Relaxed surfaces of TiPd3Pt4 (I4/mmm)

Miller indices refer to the conventional cell with roughly a = 3.9 Å, c = 15.8 Å. A slab's termination, or an adsorbate's site, needn't be the most stable one. Unless it was free, the lattice is the bulk crystal's, which may come from another functional.

A (001) slab (6 Pd, 8 Pt and 2 Ti atoms), relaxed in r2SCAN with the first 8 atoms held:
16
Lattice="3.9135 0 0 0 3.9135 0 0 0 28.4078" pbc="T T F"
Ti 0 0 11.312
Pd 1.957 1.957 11.312
Pt 1.957 0 13.206
Pt 0 1.957 13.206
Pd 1.957 1.957 15.202
Pd 0 0 15.275
Pt 1.957 0 17.271
Pt 0 1.957 17.271
Pd 0 0 7.408
Pd 1.957 1.957 7.445
Pt 1.957 0 9.417
Pt 0 1.957 9.417
Pd 0 0 19.158
Ti 1.957 1.957 19.214
Pt 1.957 0 21.019
Pt 0 1.957 21.019

A (114) slab (15 Pd, 20 Pt and 5 Ti atoms), relaxed in r2SCAN:
40
Lattice="5.5345 0 0 2.7672 9.6063 0 0 0 23.8271" pbc="T T F"
Pd 5.534 9.554 7.272
Pt 1.354 2.304 7.417
Pt 4.181 2.304 7.417
Pd 5.534 4.745 7.391
Pd 2.767 4.811 7.435
Pt 4.165 7.235 7.398
Pt 6.904 7.235 7.398
Ti 5.534 0.057 7.548
Ti 5.534 7.975 9.507
Pt 1.399 0.709 9.621
Pt 4.136 0.709 9.621
Pd 2.767 7.959 9.64
Pd 2.767 3.166 9.663
Pd 5.534 3.214 9.698
Pt 4.154 5.626 9.722
Pt 6.915 5.626 9.722
Pt 4.156 8.76 11.844
Pt 6.913 8.76 11.844
Pd 2.767 1.644 11.927
Pd 5.534 1.585 11.9
Ti 2.767 6.418 11.914
Pd 5.534 6.418 11.914
Pt 1.379 4.075 11.983
Pt 4.156 4.075 11.983
Pd 2.767 0.015 14.13
Pt 4.154 7.21 14.106
Pt 6.915 7.21 14.106
Pd 5.534 0.063 14.164
Pt 1.368 2.521 14.206
Pt 4.166 2.521 14.206
Pd 2.767 4.876 14.187
Ti 5.534 4.861 14.32
Ti 2.767 3.172 16.279
Pt 1.413 0.925 16.411
Pt 4.121 0.925 16.411
Pt 4.165 5.6 16.429
Pt 6.904 5.6 16.429
Pd 2.767 8.024 16.392
Pd 5.534 8.09 16.436
Pd 5.534 3.281 16.555

A (116) slab (36 Pd, 48 Pt and 12 Ti atoms), relaxed in r2SCAN:
96
Lattice="5.5345 0 0 0 22.8533 0 0 0 26.1621" pbc="T T F"
Pd 0 8.24 7.477
Pd 2.767 8.254 7.51
Pt 1.376 10.591 7.91
Pt 4.158 10.591 7.91
Pt 1.372 22.048 7.955
Pt 4.163 22.048 7.955
Pd 0 1.47 8.181
Pd 0 12.855 8.233
Ti 2.767 1.398 8.511
Ti 2.767 12.853 8.518
Pt 1.422 3.666 8.804
Pt 4.112 3.666 8.804
Pt 1.416 15.09 8.836
Pt 4.118 15.09 8.836
Pd 2.767 6.02 9.111
Pd 0 6.07 9.214
Pd 2.767 17.442 9.253
Pd 0 17.491 9.319
Pt 1.396 19.841 9.742
Pt 4.139 19.841 9.742
Pt 1.387 8.43 9.844
Pt 4.148 8.43 9.844
Ti 0 10.807 10.122
Ti 0 22.222 10.12
Pd 2.767 10.747 10.261
Pd 2.767 22.123 10.257
Pt 1.369 1.64 10.656
Pt 4.166 1.64 10.656
Pt 1.368 13.067 10.685
Pt 4.167 13.067 10.685
Pd 0 4.058 11.16
Pd 2.767 4.106 11.194
Pd 0 15.464 11.206
Pd 2.767 15.51 11.245
Pt 1.387 6.454 11.701
Pt 4.148 6.454 11.701
Pt 1.389 17.887 11.729
Pt 4.146 17.887 11.729
Pd 0 8.779 12.135
Pd 0 20.195 12.09
Ti 2.767 20.158 12.102
Ti 2.767 8.769 12.164
Pt 1.379 22.502 12.534
Pt 4.156 22.502 12.534
Pt 1.379 11.084 12.563
Pt 4.156 11.084 12.563
Pd 2.767 2.038 13.038
Pd 0 2.086 13.087
Pd 0 13.512 13.124
Pd 2.767 13.463 13.075
Pt 1.388 4.465 13.599
Pt 4.146 4.465 13.599
Pt 1.389 15.901 13.628
Pt 4.146 15.901 13.628
Ti 0 6.78 13.998
Pd 2.767 6.771 14.027
Ti 0 18.245 14.061
Pd 2.767 18.208 14.072
Pt 1.378 20.516 14.433
Pt 4.156 20.516 14.433
Pt 1.381 9.096 14.461
Pt 4.154 9.096 14.461
Pd 0 0.04 14.917
Pd 2.767 0.086 14.956
Pd 0 11.443 14.969
Pd 2.767 11.492 15.003
Pt 1.4 2.483 15.477
Pt 4.135 2.483 15.477
Pt 1.398 13.91 15.506
Pt 4.136 13.91 15.506
Pd 0 4.803 15.901
Pd 0 16.28 15.905
Ti 2.767 4.743 16.04
Ti 2.767 16.181 16.042
Pt 1.381 7.12 16.318
Pt 4.154 7.12 16.318
Pt 1.372 18.562 16.42
Pt 4.163 18.562 16.42
Pd 2.767 20.912 16.843
Pd 2.767 9.48 16.948
Pd 0 20.961 16.909
Pd 0 9.529 17.052
Pt 1.351 0.459 17.326
Pt 4.183 0.459 17.326
Pt 1.345 11.884 17.358
Pt 4.189 11.884 17.358
Ti 0 2.697 17.644
Ti 0 14.152 17.651
Pd 2.767 2.695 17.929
Pd 2.767 14.08 17.981
Pt 1.395 16.355 18.207
Pt 4.139 16.355 18.207
Pt 1.391 4.958 18.252
Pt 4.143 4.958 18.252
Pd 0 7.296 18.652
Pd 2.767 7.31 18.685

A (112) slab (24 Pd, 32 Pt and 8 Ti atoms), relaxed in r2SCAN:
64
Lattice="5.5345 0 0 0 16.6502 0 0 0 25.1639" pbc="T T F"
Pd 0 10.912 7.466
Pd 2.767 10.982 7.521
Pt 1.353 0.247 8.106
Pt 4.182 0.247 8.106
Pt 1.356 8.654 8.122
Pt 4.178 8.654 8.122
Pd 2.767 14.644 8.525
Pd 2.767 6.403 8.584
Ti 0 6.566 8.839
Ti 0 14.84 8.828
Pt 1.386 4.247 9.3
Pt 4.149 4.247 9.3
Pt 1.366 12.523 9.286
Pt 4.168 12.523 9.286
Pd 0 1.933 9.836
Pd 2.767 1.894 9.842
Pd 0 10.212 10.063
Pd 2.767 10.154 10.061
Pt 1.4 16.116 10.626
Pt 4.135 16.116 10.626
Pt 1.398 7.77 10.67
Pt 4.136 7.77 10.67
Ti 2.767 5.5 11.143
Ti 2.767 13.846 11.14
Pd 0 5.52 11.332
Pd 0 13.837 11.27
Pt 1.384 3.286 11.932
Pt 4.151 3.286 11.932
Pt 1.381 11.639 12.007
Pt 4.153 11.639 12.007
Pd 0 0.924 12.527
Pd 2.767 0.978 12.537
Pd 0 9.233 12.627
Pd 2.767 9.288 12.637
Pt 1.384 6.925 13.232
Pt 4.151 6.925 13.232
Pt 1.386 15.223 13.157
Pt 4.149 15.223 13.157
Pd 2.767 4.691 13.832
Pd 2.767 13.025 13.894
Ti 0 4.711 14.02
Ti 0 13.016 14.024
Pt 1.369 2.441 14.494
Pt 4.165 2.441 14.494
Pt 1.367 10.746 14.538
Pt 4.167 10.746 14.538
Pd 2.767 0 15.101
Pd 0 0.058 15.103
Pd 0 8.318 15.322
Pd 2.767 8.279 15.328
Pt 1.381 5.965 15.864
Pt 4.153 5.965 15.864
Pt 1.401 14.339 15.878
Pt 4.133 14.339 15.878
Ti 2.767 3.645 16.325
Ti 2.767 12.021 16.335
Pd 0 3.808 16.58
Pd 0 12.218 16.639
Pt 1.411 1.558 17.041
Pt 4.124 1.558 17.041
Pt 1.415 9.964 17.058
Pt 4.12 9.964 17.058
Pd 0 15.879 17.643
Pd 2.767 15.95 17.698

A (001) slab (18 Pd, 24 Pt and 6 Ti atoms), relaxed in r2SCAN:
48
Lattice="3.9135 0 0 0 11.7404 0 0 0 30.4767" pbc="T T F"
Pd 0 -0.001 7.49
Pd 1.957 1.878 7.56
Pd 1.957 9.862 7.559
Pt 0 2.026 9.43
Pt 1.957 3.963 9.424
Pt 0 5.87 9.449
Pt 1.957 7.775 9.421
Pt 0 9.711 9.428
Pt 1.957 -0.001 9.489
Ti 0 -0.001 11.331
Pd 1.957 1.951 11.328
Ti 0 3.94 11.262
Pd 1.957 5.871 11.327
Ti 0 7.8 11.261
Pd 1.957 9.787 11.325
Pt 1.957 -0.001 13.222
Pt 0 1.955 13.208
Pt 1.957 3.915 13.203
Pt 0 5.87 13.222
Pt 1.957 7.826 13.202
Pt 0 9.785 13.204
Pd 1.957 1.965 15.195
Pd 1.957 5.869 15.206
Pd 1.957 9.777 15.203
Pd 0 3.92 15.274
Pd 0 7.828 15.271
Pd 0 11.732 15.282
Pt 1.957 0.001 17.269
Pt 0 1.957 17.254
Pt 1.957 3.912 17.273
Pt 0 5.871 17.274
Pt 1.957 7.828 17.255
Pt 0 9.783 17.274
Pd 0 0.006 19.149
Ti 1.957 1.958 19.146
Pd 0 7.826 19.15
Pd 0 3.91 19.151
Ti 1.957 5.897 19.216
Ti 1.957 9.757 19.214
Pt 0 1.957 20.987
Pt 1.957 3.986 21.049
Pt 1.957 7.827 21.028
Pt 1.957 11.671 21.047
Pt 0 5.922 21.056
Pt 0 9.734 21.053
Pd 0 0.079 22.917
Pd 0 3.835 22.918
Pd 1.957 1.958 22.987
